Relaxed structures: Pa-3 RuSe2(100) on Fm-3m SrS(100)

1 cell of RuSe2(100) on 2 of SrS(100), with [001] along [001]; the film is strained by +1.1% and +1.1% in the plane and −0.4% along its normal. The learned potential PET-MAD placed the film on the substrate, for up to three pairs of terminations. DFT then relaxed up to 6 Å on each side of the interface, with the rest of the substrate held and the rest of the film rigid, and the same atoms of each slab alone.

The interface (16 Ru, 12 S, 32 Se and 12 Sr atoms), relaxed in r2SCAN+rVV10:
72
Lattice="4.2603 4.2603 0 -4.2603 4.2603 0 0 0 53.76" pbc="T T F"
S 0.004 0.003 6.939
S 0.004 4.264 6.939
Sr -2.126 2.133 6.985
Sr -2.126 6.393 6.985
S -2.127 2.134 9.942
S 2.133 2.134 9.942
Sr -4.255 4.264 9.926
Sr 0.005 4.264 9.926
S 0 0 12.948
Sr -2.13 2.13 12.948
Sr 2.13 2.13 12.948
S 0 4.26 12.948
Sr 0 0 15.961
S -2.13 2.13 15.961
S 2.13 2.13 15.961
Sr 0 4.26 15.961
S -0.002 4.247 18.95
S 4.249 4.257 18.95
Sr -2.136 6.379 18.989
Sr 2.12 6.383 18.989
Sr -0.038 4.245 21.914
Sr -0.013 8.48 21.914
S -2.113 6.355 22.046
S 2.098 6.404 22.046
Se -0.177 0.882 24.785
Se 0.887 4.078 24.785
Ru 1.885 1.948 25.463
Ru 1.953 6.14 25.463
Se -1.226 4.075 26.056
Se -0.18 7.29 26.056
Se 0.962 1.973 27.647
Se 1.98 5.217 27.647
Ru -0.153 4.108 28.347
Ru -0.147 8.361 28.348
Se -2.28 3.008 29.06
Se -1.247 6.234 29.06
Se -0.148 0.869 30.605
Se 0.875 4.106 30.602
Ru -2.278 6.236 31.309
Ru 1.983 6.235 31.31
Se -1.169 4.104 32.016
Se -0.146 7.341 32.015
Se 0.962 1.974 33.568
Se 1.984 5.21 33.569
Ru -0.146 4.104 34.275
Ru -0.145 8.366 34.275
Se -2.279 2.998 34.98
Se -1.253 6.236 34.98
Se -0.148 0.869 36.536
Se 0.875 4.106 36.533
Ru -2.278 6.236 37.24
Ru 1.983 6.235 37.241
Se -1.169 4.104 37.947
Se -0.146 7.341 37.947
Se 0.962 1.974 39.499
Se 1.984 5.21 39.5
Ru -0.146 4.104 40.206
Ru -0.145 8.366 40.206
Se -2.279 2.998 40.911
Se -1.253 6.236 40.911
Se -0.141 0.898 42.465
Se 0.904 4.114 42.466
Ru -2.27 6.243 43.174
Ru 1.992 6.24 43.175
Se -1.174 4.106 43.856
Se -0.148 7.337 43.855
Se 0.926 1.948 45.507
Se 1.958 5.177 45.508
Ru -0.26 4.096 46.001
Ru -0.156 8.251 46.002
Se -2.296 3.026 46.803
Se -1.227 6.219 46.801

The strained slab of Pa-3 RuSe2(100) alone (16 Ru and 32 Se atoms), relaxed in r2SCAN+rVV10:
48
Lattice="4.2603 4.2603 0 -4.2603 4.2603 0 0 0 35.84" pbc="T T F"
Se -0.17 0.897 6.882
Se 0.903 4.085 6.882
Ru 1.865 1.952 7.668
Ru 1.958 6.12 7.668
Se -1.221 4.07 8.205
Se -0.185 7.294 8.205
Se 0.934 1.965 9.814
Se 1.972 5.189 9.814
Ru -0.161 4.098 10.505
Ru -0.156 8.353 10.506
Se -2.292 2.995 11.22
Se -1.259 6.222 11.22
Se -0.159 0.858 12.767
Se 0.864 4.096 12.765
Ru -2.289 6.225 13.472
Ru 1.972 6.224 13.472
Se -1.179 4.093 14.178
Se -0.157 7.33 14.178
Se 0.952 1.963 15.731
Se 1.973 5.199 15.732
Ru -0.157 4.093 16.437
Ru -0.156 8.355 16.437
Se -2.29 2.987 17.143
Se -1.264 6.225 17.143
Se -0.159 0.858 18.699
Se 0.864 4.096 18.696
Ru -2.289 6.225 19.403
Ru 1.972 6.224 19.404
Se -1.179 4.093 20.109
Se -0.157 7.33 20.109
Se 0.952 1.963 21.662
Se 1.973 5.199 21.663
Ru -0.157 4.093 22.369
Ru -0.156 8.355 22.368
Se -2.29 2.987 23.074
Se -1.264 6.225 23.074
Se -0.151 0.887 24.628
Se 0.893 4.103 24.628
Ru -2.281 6.232 25.336
Ru 1.981 6.229 25.337
Se -1.185 4.095 26.019
Se -0.159 7.327 26.018
Se 0.915 1.938 27.67
Se 1.948 5.166 27.671
Ru -0.271 4.085 28.163
Ru -0.167 8.24 28.165
Se -2.306 3.015 28.965
Se -1.238 6.208 28.963
